Relaxed structures: amorphous Ge31Si19S31Te19

A learned potential made each cell by melting and quenching, and DFT then relaxed it at 0 K.

A cell of the glass, with its volume free (31 Ge, 31 S, 19 Si and 19 Te atoms), relaxed in r2SCAN+rVV10:
100
Lattice="13.9632 0 0 0 13.9632 0 0 0 13.9632" pbc="T T T"
Te 12.235 2.768 0.138
Te 6.159 9.643 0.255
Ge 3.647 6.084 0.42
Ge 6.294 1.449 0.609
S 13.753 13.316 0.882
Si 5.011 11.708 1.124
Ge 10.235 13.161 1.473
Ge 10.982 10.699 1.564
Te 5.545 4.934 1.885
S 3.047 11.377 1.928
Ge 8.01 0.31 2.046
Te 1.599 5.813 2.04
S 8.559 7.113 1.981
Si 3.085 9.201 2.06
Ge 4.5 2.367 2.189
S 11.919 6.074 2.253
Te 0.692 8.415 2.341
Ge 8.867 9.354 2.529
Si 13.152 13.142 2.888
S 11.316 0.162 3.25
Te 6.196 12.677 3.25
Si 10.17 6.791 3.293
S 12.741 11.05 3.323
S 0.812 0.025 3.967
S 12.845 3.082 4.048
Te 4.559 8.533 3.985
Te 8.684 1.934 4.123
Si 12.176 5.096 4.12
Ge 4.127 5.837 4.114
S 10.376 8.673 4.201
Ge 7.146 10.326 4.424
Ge 6.08 2.715 4.491
S 10.194 5.334 4.88
S 2.267 3.155 5.027
S 13.752 5.91 5.347
Ge 9.225 11.693 5.447
Si 0.29 3.85 5.455
Ge 11.656 11.165 5.539
S 1.928 11.182 5.647
Te 6.516 5.107 5.672
Si 0.88 13.004 5.873
Ge 9.228 0.119 6.106
Te 5.413 1.053 6.528
S 6.059 10.581 6.504
Te 12.452 9.145 6.95
Te 11.581 0.936 7.025
Si 2.04 2.305 7.006
Si 12.819 12.688 6.965
S 8.57 8.031 7.089
S 2.127 0.202 7.184
Te 2.933 8.061 7.333
S 0.139 3.162 7.464
Ge 4.733 5.224 7.697
Si 7.68 9.926 7.663
S 9.202 11.418 7.749
Ge 7.656 0.965 7.895
Ge 1.937 10.479 7.858
Ge 4.125 2.809 8.139
Te 8.583 3.365 8.208
Ge 13.491 10.926 8.606
Si 8.613 7.885 9.217
Te 3.79 11.747 9.221
S 1.924 5.261 9.281
S 7.131 9.407 9.638
Ge 10.139 1.712 9.749
Si 2.782 7.196 9.668
Si 5.842 5.501 9.923
S 10.543 8.418 10.02
Ge 6.768 0.462 10.245
Ge 4.676 1.8 10.378
S 11.271 3.701 10.39
Si 8.066 6.031 10.495
Ge 1.814 13.092 10.543
S 4.61 7.093 10.798
S 1.512 8.382 10.834
S 0.615 2.549 10.85
Si 1.446 4.512 11.215
Ge 13.005 11.012 11.282
Te 12.136 13.538 11.308
Ge 5.446 3.77 11.532
Ge 3.311 9.789 11.536
S 8.342 1.446 11.629
Te 6.539 12.169 11.563
Si 12.885 3.471 11.798
Ge 3.374 0.464 12.031
Ge 9.897 5.245 11.975
Si 9.836 8.507 12.035
S 13.7 5.429 12.131
S 8.005 7.428 12.288
S 9.581 10.555 12.626
Te 1.345 11.36 12.573
Ge 3.362 4.354 12.675
Si 7.243 2.872 12.863
S 11.539 8.037 13.237
Si 11.656 10.202 13.198
Ge 5.229 13.485 13.408
S 8.693 4.128 13.681
Ge 11.871 0.209 13.817
Ge 3.746 8.513 13.829
Te 2.525 2.191 13.919

A cell of the glass, with its volume free (31 Ge, 31 S, 19 Si and 19 Te atoms), relaxed in r2SCAN+rVV10:
100
Lattice="14.0408 0 0 0 14.0408 0 0 0 14.0408" pbc="T T T"
Ge 2.405 0.5 0.165
Ge 7.178 0.883 0.329
Si 8.669 5.18 0.482
Te 2.143 8.22 0.511
S 10.744 4.993 0.579
Te 12.09 8.493 0.743
Ge 9.615 11.472 0.903
Ge 10.662 2.712 1.265
Te 4.319 4.42 1.277
Ge 1.67 5.534 1.404
S 7.889 6.914 1.478
Ge 4.996 12.008 1.603
Ge 3.762 1.892 1.722
Te 13.869 2.961 1.837
Te 7.918 3.087 1.773
Si 13.22 12.366 1.925
Ge 1.36 13.317 2.02
Ge 5.602 0.291 2.136
Ge 13.276 10.021 2.424
Te 7.002 10.676 2.605
Te 9.603 13.538 2.629
Ge 1.644 9.47 2.707
Ge 2.9 11.581 2.845
Te 5.095 7.53 3.172
Si 1.047 1.238 3.365
Si 11.805 13.112 3.701
S 2.939 2.015 3.848
S 9.908 9.109 3.91
Ge 4.429 4.991 3.974
S 10.193 5.542 4.241
Te 1.701 5.734 4.211
Ge 2.855 8.086 4.32
Si 11.913 9.806 4.315
Te 6.368 0.452 4.578
S 11.844 0.926 4.811
Ge 6.714 11.887 4.924
Si 10.545 7.467 5.11
S 3.021 12.161 5.056
S 11.987 11.678 5.348
Si 13.883 1.184 5.363
S 12.581 8.069 5.373
Si 4.673 11.157 5.97
Si 9.414 5.177 6.206
Si 3.993 8.877 6.304
S 0.138 3.016 6.424
S 7.473 4.33 6.46
S 5.673 7.607 6.741
Te 8.542 11.145 6.672
S 0.681 13.881 6.771
S 9.555 7.161 6.967
S 10.552 3.622 7.148
S 3.473 2.128 7.19
S 8.102 0.902 7.336
Si 1.432 1.722 7.592
Si 8.589 2.907 7.631
S 5.015 12.249 7.843
S 2.939 8.62 8.177
S 1.753 4.955 8.725
Si 4.83 7.796 8.699
Ge 6.926 11.305 8.697
Te 13.104 7.687 8.772
S 11.361 0.876 9.216
Ge 2.402 11.859 9.21
Ge 4.442 2.097 9.314
Ge 6.901 1.099 9.4
S 5.028 5.894 9.726
S 8.274 3.051 9.773
Te 13.757 11.904 9.849
S 7.871 7.768 9.949
Ge 1.064 1.456 9.952
Si 0.46 6.112 9.994
Ge 6.207 9.296 9.976
Ge 3.13 0.103 10.161
Si 13.09 0.221 10.269
Ge 10.803 2.951 10.264
Si 3.051 5.505 10.34
Te 10.724 10.433 10.47
Te 8.255 12.977 10.529
S 1.982 7.157 11.113
Ge 12.423 8.51 11.181
Si 9.349 8.518 11.267
S 13.447 4.848 11.39
Ge 0.987 3.246 11.613
S 10.734 6.991 11.67
Te 2.778 10.605 11.68
S 3.095 4.042 11.889
Si 5.185 9.863 12.089
Ge 4.04 13.797 12.439
Te 5.691 1.904 12.525
Ge 12.637 0.543 12.616
S 7.74 5.537 12.619
Te 10.282 1.642 12.709
S 8.348 9.196 13.042
Ge 13.94 9.487 13.122
S 5.207 7.957 13.2
Ge 5.608 11.964 13.237
Ge 7.982 12.789 13.339
Si 7.252 7.425 13.525
Ge 0.461 1.855 13.582
Te 12.199 12.212 13.648

A cell of the glass, with its volume free (31 Ge, 31 S, 19 Si and 19 Te atoms), relaxed in r2SCAN+rVV10:
100
Lattice="14.2313 0 0 0 14.2313 0 0 0 14.2313" pbc="T T T"
S 11.223 11.722 0.248
Te 6.676 8.283 0.274
S 7.194 11.874 0.255
Ge 5.262 4.3 0.536
Te 2.665 10.174 0.475
Ge 0.479 11.701 0.502
Ge 9.245 5.034 0.639
Ge 4.502 14.177 0.831
Ge 1.698 3.462 0.87
Si 12.273 7.466 1
S 13.251 5.52 1.084
Si 8.948 8.947 1.101
Ge 10.261 0.781 1.28
Te 12.567 1.94 1.406
Te 6.248 2.051 1.516
Ge 8.838 2.766 1.53
Ge 10.095 6.982 1.84
Ge 2.807 1.421 1.964
Te 3.51 5.112 2.33
Te 13.196 9.252 2.474
Ge 7.603 12.293 2.474
Te 5.096 12.751 3.011
Ge 8.584 10.156 3.148
Ge 9.555 13.71 3.232
Te 1.333 13.964 3.317
S 5.238 8.24 3.556
Ge 3.659 2.869 3.873
Ge 8.913 3.295 3.911
S 11.365 12.542 3.872
Te 6.807 4.774 4.069
Ge 10.326 6.801 4.25
Te 11.151 4.342 4.598
Ge 7.151 8.831 4.598
Ge 11.956 8.611 4.688
Ge 10.452 10.629 4.718
S 1.537 3.277 4.772
S 0.872 6.973 4.751
Ge 8.749 1.087 4.961
S 2.613 10.084 5.055
Si 1.268 1.267 5.327
Si 4.444 9.052 5.344
Te 6.24 0.762 5.713
Ge 8.485 7.184 5.817
Ge 5.268 3.406 5.853
Si 1.931 8.303 6.023
Si 13.565 7.542 6.138
S 6.065 10.185 6.102
S 13.7 0.954 6.447
S 3.769 7.47 6.642
S 2.669 0.587 6.844
S 12.914 5.682 6.883
S 9.628 0.875 7.047
Te 9.631 11.385 7.06
Ge 7.802 5.435 7.537
S 0.48 8.67 7.534
S 0.589 11.967 7.482
Ge 9.173 8.856 7.551
Si 0.84 14.075 7.659
Si 7.676 0.637 7.845
S 9.927 4.853 8.385
Si 11.497 6.234 8.436
S 11.224 8.337 8.434
S 7.288 13.066 8.947
Ge 7.687 7.496 9.035
S 7.02 2.052 9.26
S 5.601 8.354 9.477
Si 0.342 12.11 9.605
S 0.608 0.021 9.762
S 2.88 5.904 9.923
S 12.871 5.831 10.011
Si 6.47 0.261 10.333
S 6.018 4.906 10.386
Si 4.824 6.68 10.464
Te 12.377 11.371 10.498
Te 4.011 0.285 10.582
Te 1.77 10.327 10.864
S 8.649 7.214 11.1
Te 8.819 10.757 11.533
S 8.892 3.654 11.592
Si 7.679 5.406 11.64
Te 11.677 0.53 11.847
Ge 11.923 6.343 11.976
Si 2.805 5.786 12.056
S 7.413 0.347 12.246
S 14.017 3.372 12.529
S 4.362 7.153 12.51
Ge 4.055 10.64 12.514
Ge 13.855 10.482 12.569
Ge 3.65 13.125 12.809
Te 3.471 3.423 12.945
Ge 10.543 4.49 12.888
Si 8.339 12.786 12.932
Ge 12.145 8.571 13.047
S 1.218 6.667 13.088
Si 12.114 2.623 13.24
Si 13.722 5.398 13.229
Te 1.247 13.904 13.396
Si 10.203 10.001 13.573
Si 10.408 13.522 13.639
Ge 7.123 5.791 13.951

A cell of the glass, with its volume free (31 Ge, 31 S, 19 Si and 19 Te atoms), relaxed in r2SCAN+rVV10:
100
Lattice="14.2426 0 0 0 14.2426 0 0 0 14.2426" pbc="T T T"
Ge 5.97 1.334 0.03
Ge 3.797 7.455 0.132
Ge 3.893 14.155 0.121
S 9.718 7.12 0.225
Te 1.347 6.55 0.832
Te 10.871 10.668 0.795
Te 12.863 8.713 0.913
Ge 7.722 14.02 0.853
Ge 7.196 11.554 1.193
Te 10.379 3.918 1.612
Ge 13.043 1.001 1.871
Ge 6.617 4.833 1.971
Si 6.007 2.517 2.107
Ge 4.871 6.518 2.226
Ge 2.553 2.892 2.265
Ge 8.877 10.135 2.329
S 13.424 13 2.323
Ge 10.47 1.394 2.481
Ge 2.767 5.358 2.607
S 2.718 12.712 2.846
S 5.803 11.846 3.004
Te 7.729 0.952 3.251
S 4.318 1.967 3.315
S 2.121 9.448 3.591
Si 0.822 13.362 3.561
Ge 8.367 5.19 3.715
Te 8.229 7.991 3.798
Te 0.695 1.7 3.855
S 13.155 5.409 3.911
Ge 5.516 8.103 4.122
S 9.093 11.439 4.224
Si 2.51 11.384 4.492
Si 7.088 11.88 4.722
S 11.661 2.368 5.276
Te 2.643 5.897 5.297
Si 1.925 8.404 5.419
S 0.72 12.222 5.377
Si 12.276 4.386 5.559
Si 0.143 6.018 5.567
Te 6.483 6.154 5.794
S 14.145 8.075 6.038
S 6.124 10.362 6.066
S 7.16 13.446 6.104
S 8.158 2.528 6.241
Ge 3.013 0.354 6.291
S 10.481 5.221 6.316
Si 4.008 10.965 6.279
Si 10.137 3.123 6.588
Te 4.625 2.471 6.777
S 13.821 4.589 7.015
S 2.859 9.311 7.076
Ge 6.772 11.934 7.925
Te 1.14 1.17 8.091
Te 9.226 9.691 8.129
Te 3.944 12.614 8.113
Ge 7.612 7.356 8.278
Si 8.266 2.369 8.394
S 10.413 2.45 8.57
Si 3.081 2.605 8.679
S 5.702 8.646 8.684
S 2.67 4.711 8.93
S 7.216 4 9.2
Te 11.982 6.751 9.338
S 7.571 0.716 9.502
Te 13.162 10.141 10.271
S 13.988 3.762 10.575
S 12.595 13.983 10.612
Ge 4.144 1.976 10.75
Ge 6.533 2.422 10.67
Si 9.284 9.789 10.67
Si 1.706 4.646 10.829
S 5.168 6.191 10.806
Si 5.424 8.314 10.756
Si 13.461 5.757 11.06
Ge 11.297 8.539 11.128
S 9.153 6.065 11.206
S 3.645 9.372 11.221
S 1.126 6.667 11.316
S 9.851 11.811 11.346
Te 1.87 12.554 11.266
Ge 10.705 4.311 11.446
Si 11.998 12.05 11.366
Te 6.156 12.582 11.652
Ge 3.955 14.031 11.933
Ge 7.359 8.981 12.076
Si 14.09 13.71 12.164
Ge 3.226 3.617 12.381
Ge 7.319 2.863 12.937
Ge 4.579 5.625 12.92
Si 8.215 6.825 12.945
S 12.381 5.534 12.966
S 12.968 12.28 13.293
Si 11.509 7.529 13.364
Ge 9.714 2.955 13.472
Ge 3.529 9.89 13.504
Ge 5.997 10.608 13.451
Te 14.223 1.637 13.58
Ge 6.775 5.088 13.799
Te 10.179 0.369 14.103
Ge 2.577 2.017 14.152

A cell of the glass, with its volume free (31 Ge, 31 S, 19 Si and 19 Te atoms), relaxed in r2SCAN+rVV10:
100
Lattice="13.9138 0 0 0 13.9138 0 0 0 13.9138" pbc="T T T"
S 0.043 8.421 0.02
Ge 6.013 6.334 0.109
S 3.771 12.539 0.195
Si 8.706 3.244 0.313
S 6.335 10.122 0.38
Te 12.044 13.317 0.88
Te 0.198 4.851 1.03
S 3.56 2.801 1.152
Ge 5.419 4.181 1.401
S 10.213 3.961 1.617
Te 8.841 7.372 1.597
S 9.269 11.202 1.605
Te 6.949 2.079 1.679
S 1.318 10.613 2.04
Si 13.842 8.945 2.092
Ge 12.255 1.919 2.161
Si 2.037 3.62 2.32
S 11.982 9.549 2.844
Te 0.972 1.341 2.952
Ge 8.816 5.108 3.045
S 0.657 7.252 3.155
Ge 6.676 13.099 3.174
Ge 12.618 11.761 3.374
Te 4.217 8.885 3.525
Si 4.952 4.98 3.576
Ge 8.025 10.868 3.569
S 4.364 12.95 3.599
S 2.798 5.048 3.73
Ge 7.851 8.322 3.81
Si 5.805 7.088 4.378
Te 10.802 1.539 4.486
Ge 10.618 5.729 4.634
Ge 12.958 6.621 4.64
Ge 7.785 2.865 4.679
Te 10.236 11.693 5.048
Ge 1.155 13.525 5.13
S 5.451 3.633 5.195
S 0.223 4.896 5.596
Ge 9.417 7.669 5.637
Te 0.884 10.34 5.599
Si 4.757 13.291 5.624
Te 7.151 0.187 5.716
Ge 3.344 9.299 5.919
Ge 10.852 3.716 6.037
Ge 13.238 8.402 6.287
Ge 10.99 9.455 6.331
Ge 5.969 5.644 6.432
Te 3 0.982 6.691
Te 12.901 13.582 6.674
Si 4.051 7.125 6.878
Ge 4.186 11.393 7.012
Si 12.862 4.288 7.199
Te 8.62 3.532 7.284
S 7.715 11.135 7.882
Te 8.252 7.272 8.03
Ge 0.168 11.643 8.048
S 0.203 2.783 8.073
Ge 2.452 12.685 8.216
Te 2.375 5.928 8.429
Ge 0.085 7.316 8.362
Ge 5.656 8.121 8.423
S 12.288 5.836 8.565
S 10.841 10.068 8.574
Ge 5.693 10.545 8.701
Si 8.781 9.635 8.906
S 4.369 3.021 9.402
S 6.881 0.681 9.811
Si 13.317 2.442 10.028
S 11.266 3.026 10.075
Si 4.87 1.184 10.399
S 5.571 7.171 10.396
Te 0.226 8.847 10.384
Ge 3.462 13.176 10.409
Te 13.239 13.895 10.63
Ge 3.288 7.394 10.739
Ge 11.479 8.563 10.708
S 9.261 12.562 10.701
S 8.278 9.241 10.944
Ge 5.299 11.564 10.926
S 7.13 4.148 10.998
Si 7.228 13.019 11.207
S 0.659 3.542 11.326
Si 5.076 3.713 11.326
Si 9.333 10.842 11.963
Si 11.075 3.433 12.179
Te 10.086 5.81 12.222
S 11.336 10.298 12.283
S 4.877 1.873 12.412
S 0.808 11.352 12.413
Te 3.646 5.387 12.561
Ge 2.17 13.194 12.59
S 9.713 1.93 12.867
Si 7.753 4.961 12.894
Ge 13.885 0.555 13.193
Ge 13.339 3.059 13.201
Si 4.66 10.838 13.157
S 7.263 13.392 13.345
S 3.366 9.129 13.421
Si 7.993 11.423 13.847
Si 1.462 10.007 13.89

A cell of the glass, with its volume free (31 Ge, 31 S, 19 Si and 19 Te atoms), relaxed in r2SCAN+rVV10:
100
Lattice="14.1191 0 0 0 14.1191 0 0 0 14.1191" pbc="T T T"
Ge 1.996 2.321 0.065
Ge 0.685 0.091 0.196
S 6.745 9.944 0.215
Si 9.302 7.273 0.448
Ge 13.078 7.585 0.507
Ge 10.069 11.407 0.64
Te 12.621 11.198 0.653
Ge 10.26 2.268 0.759
Si 8.677 9.48 1.016
Ge 8.253 0.804 1.293
Ge 0.124 5.416 1.262
S 2.21 5.436 2.123
S 5.596 3.327 2.236
S 1.973 8.819 2.27
Ge 9.37 13.049 2.324
S 5.004 13.87 2.263
Ge 1.945 3.186 2.435
Ge 12.794 9.269 2.388
Te 10.254 6.039 2.452
Si 6.345 1.329 2.632
Te 13.409 3.512 3.004
S 5.166 7.28 3.051
S 4.958 10.522 3.231
Te 1.564 12.82 3.31
Si 3.722 8.812 3.398
Ge 8.609 9.505 3.387
Ge 10.764 8.343 3.597
Te 11.654 13.726 3.606
Ge 0.681 9.888 3.918
Ge 6.342 8.921 4.132
Si 8.737 11.722 4.177
Ge 3.031 2.006 4.411
Si 5.872 3.511 4.354
Ge 3.991 13.725 4.381
S 6.679 1.571 4.749
Te 10.208 2.564 4.673
S 7.162 5.184 4.798
S 6.946 12.307 5.139
Te 14.043 7.095 5.281
S 4.095 3.795 5.422
Si 10.587 12.328 5.412
Ge 0.358 4.22 5.486
S 3.169 8.713 5.523
Ge 0.098 13.379 5.491
S 12.122 10.882 5.7
Si 8.776 4.291 5.844
Ge 11.53 7.656 5.807
Te 1.263 1.585 6.314
Si 5.161 8.913 6.276
Ge 10.416 5.729 6.786
S 8.518 9.707 6.772
Si 10.234 1.838 7.122
Ge 12.463 4.299 7.101
Si 7.167 11.363 7.05
Si 11.843 9.492 7.342
Ge 10.013 13.573 7.41
S 5.717 7.252 7.509
S 5.219 10.678 7.529
Te 1.379 11.373 7.473
S 2.461 6.033 7.587
Te 8.173 3.043 7.947
Ge 0.523 7.194 7.918
S 12.049 2.279 8.096
Si 9.803 9.147 8.457
Ge 13.927 9.523 8.607
Si 3.967 6.954 8.682
Te 7.807 13.143 8.668
Te 11.994 12.625 8.946
Te 9.478 6.731 9.003
Ge 0.649 13.448 9.025
Te 13.349 5.454 9.313
S 3.326 8.618 9.89
S 4.74 5.704 10.266
S 9.288 10.093 10.273
S 3.277 2.17 10.457
S 9.81 1.623 10.929
S 6.563 3.088 11.042
Ge 11.138 11.135 10.995
Ge 13.43 10.031 11.083
Si 4.69 7.641 11.217
S 6.623 8.48 11.185
Ge 2.48 4.246 11.275
Ge 0.447 12.266 11.276
Si 4.789 2.273 11.932
Te 13.364 0.512 11.955
Si 8.181 2.256 12.191
S 7.751 12.685 12.198
Te 0.57 8.292 12.614
Ge 9.958 12.583 12.663
Ge 10.836 0.764 12.807
Te 11.161 7.117 12.879
S 5.131 0.474 13.009
Si 7.282 0.375 13.245
S 3.85 3.727 13.276
Te 0.013 3.831 13.259
S 4.28 7.631 13.287
Si 6.374 8.152 13.291
Te 2.1 12.236 13.256
S 8.952 3.667 13.566
S 7.402 6.439 14.019
